Relaxed structures: Pm-3m Sr3BiN(110) on Cmc21 BaZnF4(010)

2 cells of Sr3BiN(110) on 3 of BaZnF4(010), with [1-10] along [10-1]; the film is strained by −0.9% and −4.2% in the plane and +1.4% along its normal. The learned potential PET-MAD placed the film on the substrate, for up to three pairs of terminations. DFT then relaxed up to 6 Å on each side of the interface, with the rest of the substrate held and the rest of the film rigid, and the same atoms of each slab alone.

The interface (18 Ba, 12 Bi, 72 F, 12 N, 36 Sr and 18 Zn atoms), relaxed in r2SCAN+rVV10:
168
Lattice="4.2128 5.7647 0 -8.4256 5.7647 0 0 0 57.6" pbc="T T F"
F -6.321 4.337 7.148
F -2.108 4.337 7.148
F 2.104 4.337 7.148
F -2.107 1.526 7.575
F -6.319 7.291 7.575
F -2.107 7.291 7.575
Ba -4.216 2.943 8.088
Ba -0.003 2.943 8.088
Ba -4.216 8.707 8.088
Zn -6.32 5.641 8.586
Zn -2.107 5.641 8.586
Zn 2.106 5.641 8.586
F -4.212 5.594 8.841
F 0.001 5.594 8.841
F -4.212 11.359 8.841
F -2.105 3.821 9.672
F 2.108 3.821 9.672
F -2.105 9.586 9.672
F -6.318 6.627 10.335
F -2.105 6.627 10.335
F 2.107 6.627 10.335
F 0.001 2.649 11.075
F -4.212 8.413 11.075
F 0.001 8.413 11.075
Zn -2.106 2.677 11.27
Zn -6.319 8.441 11.27
Zn -2.106 8.441 11.27
Ba -4.213 5.754 12.051
Ba 0 5.754 12.051
Ba -4.213 11.519 12.051
F -2.106 4.236 12.44
F 2.106 4.236 12.44
F -2.106 10.001 12.44
F -2.106 1.475 12.844
F -6.319 7.24 12.844
F -2.106 7.24 12.844
F -4.213 4.358 14.272
F 0 4.358 14.272
F -4.213 10.122 14.272
F 0 1.354 14.676
F -4.213 7.119 14.676
F 0 7.119 14.676
Ba -2.106 2.872 15.065
Ba -6.319 8.636 15.065
Ba -2.106 8.636 15.065
Zn -4.213 5.557 15.858
Zn 0 5.557 15.858
Zn -4.213 11.321 15.858
F -6.319 5.519 16.031
F -2.106 5.519 16.031
F 2.106 5.519 16.031
F -4.213 3.696 16.74
F 0 3.696 16.74
F -4.213 9.46 16.74
F 0 0.813 17.539
F -4.213 6.578 17.539
F 0 6.578 17.539
F -2.106 2.636 18.248
F -6.319 8.401 18.248
F -2.106 8.401 18.248
Zn 0 2.674 18.421
Zn -4.213 8.439 18.421
Zn 0 8.439 18.421
Ba -6.319 5.754 19.214
Ba -2.106 5.754 19.214
Ba 2.106 5.754 19.214
F -4.213 4.236 19.603
F 0 4.236 19.603
F -4.213 10.001 19.603
F 0 1.475 20.007
F -4.213 7.24 20.007
F 0 7.24 20.007
F -6.319 4.358 21.435
F -2.106 4.358 21.435
F 2.106 4.358 21.435
F -6.319 7.119 21.839
F -2.106 7.119 21.839
F 2.106 7.119 21.839
Ba -0.002 2.859 22.242
Ba -4.202 8.619 22.24
Ba -0.018 8.607 22.264
F -4.245 5.504 22.966
Zn -2.222 5.543 22.979
Zn -6.274 5.571 23.035
Zn 2.14 5.555 22.982
F -0.001 5.547 23.129
F -4.196 11.273 23.2
F -2.003 3.788 24.035
F -2.155 9.528 23.968
F 2.031 3.834 24.082
F -2.202 6.682 24.542
F 2.177 6.696 24.567
F -6.334 6.723 24.66
F -0.04 8.222 25.293
F 0.02 2.65 25.581
Zn -2.136 8.372 25.578
F -4.229 8.654 25.597
Zn -2.241 2.661 25.704
Ba -0.122 5.489 25.794
Zn -6.249 8.421 25.761
Ba -4.15 11.476 26.117
F -2.123 4.216 26.846
F 2.068 4.293 26.923
F -2.143 9.875 26.873
F 1.963 6.989 27.032
F -2.043 7.042 27.092
F -6.307 7.219 27.348
Ba -4.242 5.477 27.824
Sr -2.513 8.494 28.96
Sr 1.695 5.688 29.064
Sr -6.255 8.02 29.799
N -3.812 6.728 30.025
N 0.523 4.033 30.431
Sr -1.689 5.134 30.453
Bi -3.88 11.005 30.531
Bi 0.299 8.215 30.584
Sr -4.998 5.3 32.093
Sr -0.683 2.326 32.166
Sr 1.473 5.11 32.433
Sr -2.908 8.134 32.362
Bi -1.755 5.269 34.096
N 2.501 6.739 34.125
Sr 0.373 8.182 34.063
N -1.765 9.603 34.066
Bi -5.941 8.12 34.175
Sr -3.814 11.08 34.175
Sr -0.678 2.402 35.976
Sr -4.891 5.285 35.976
Sr 1.428 5.285 35.976
Sr -2.784 8.167 35.976
N 0.375 3.843 37.843
Sr -1.731 5.285 37.843
N -3.838 6.726 37.843
Sr -5.944 8.167 37.843
Bi 0.375 8.167 37.843
Bi -3.838 11.049 37.843
Sr -0.678 2.402 39.71
Sr -4.891 5.285 39.71
Sr 1.428 5.285 39.71
Sr -2.784 8.167 39.71
Bi -1.731 5.285 41.577
N 2.482 6.726 41.577
Bi -5.944 8.167 41.577
Sr 0.375 8.167 41.577
N -1.731 9.608 41.577
Sr -3.838 11.049 41.577
Sr -0.678 2.402 43.444
Sr -4.891 5.285 43.444
Sr 1.428 5.285 43.444
Sr -2.784 8.167 43.444
N 0.375 3.843 45.312
Sr -1.731 5.285 45.312
N -3.838 6.726 45.312
Sr -5.944 8.167 45.312
Bi 0.375 8.167 45.312
Bi -3.838 11.049 45.312
Sr -0.75 2.308 47.04
Sr -4.963 5.19 47.04
Sr 1.368 5.233 47.314
Sr -2.845 8.115 47.314
Bi -1.815 5.223 48.875
Bi -6.028 8.105 48.875
N -1.602 1.127 49.092
N -5.815 4.009 49.092
Sr 0.235 7.966 49.241
Sr -3.978 10.848 49.241
Sr -0.515 2.662 50.472
Sr -4.728 5.544 50.472

The strained slab of Pm-3m Sr3BiN(110) alone (12 Bi, 12 N and 36 Sr atoms), relaxed in r2SCAN+rVV10:
60
Lattice="4.2128 5.7647 0 -8.4256 5.7647 0 0 0 34.56" pbc="T T F"
Sr 1.512 5.425 6.517
Sr -2.701 8.308 6.517
Sr -1.958 4.953 7.834
Sr -6.171 7.836 7.835
N 0.42 3.881 7.917
N -3.793 6.763 7.917
Bi 0.18 7.945 8.103
Bi -4.033 10.827 8.104
Sr -0.85 2.186 9.689
Sr -5.063 5.068 9.689
Sr 1.258 5.036 9.96
Sr -2.954 7.918 9.96
Bi -1.855 5.092 11.675
N 2.39 6.591 11.668
Bi -6.068 7.974 11.674
Sr 0.279 8.029 11.689
N -1.822 9.474 11.668
Sr -3.934 10.911 11.688
Sr -0.775 2.254 13.537
Sr -4.988 5.136 13.537
Sr 1.332 5.136 13.537
Sr -2.881 8.019 13.537
N 0.278 3.695 15.404
Sr -1.828 5.136 15.404
N -3.934 6.578 15.404
Sr -6.041 8.019 15.404
Bi 0.278 8.019 15.404
Bi -3.934 10.901 15.404
Sr -0.775 2.254 17.271
Sr -4.988 5.136 17.271
Sr 1.332 5.136 17.271
Sr -2.881 8.019 17.271
Bi -1.828 5.136 19.138
N 2.385 6.578 19.138
Bi -6.041 8.019 19.138
Sr 0.278 8.019 19.138
N -1.828 9.46 19.138
Sr -3.934 10.901 19.138
Sr -0.775 2.254 21.006
Sr -4.988 5.136 21.006
Sr 1.332 5.136 21.006
Sr -2.881 8.019 21.006
N 0.278 3.695 22.873
Sr -1.828 5.136 22.873
N -3.934 6.578 22.873
Sr -6.041 8.019 22.873
Bi 0.278 8.019 22.873
Bi -3.934 10.901 22.873
Sr -0.847 2.159 24.601
Sr -5.06 5.042 24.601
Sr 1.271 5.085 24.875
Sr -2.941 7.967 24.875
Bi -1.912 5.075 26.436
Bi -6.125 7.957 26.436
N 2.514 6.743 26.653
N -1.699 9.626 26.653
Sr 0.138 7.818 26.802
Sr -4.075 10.7 26.802
Sr -0.612 2.514 28.033
Sr -4.825 5.396 28.033
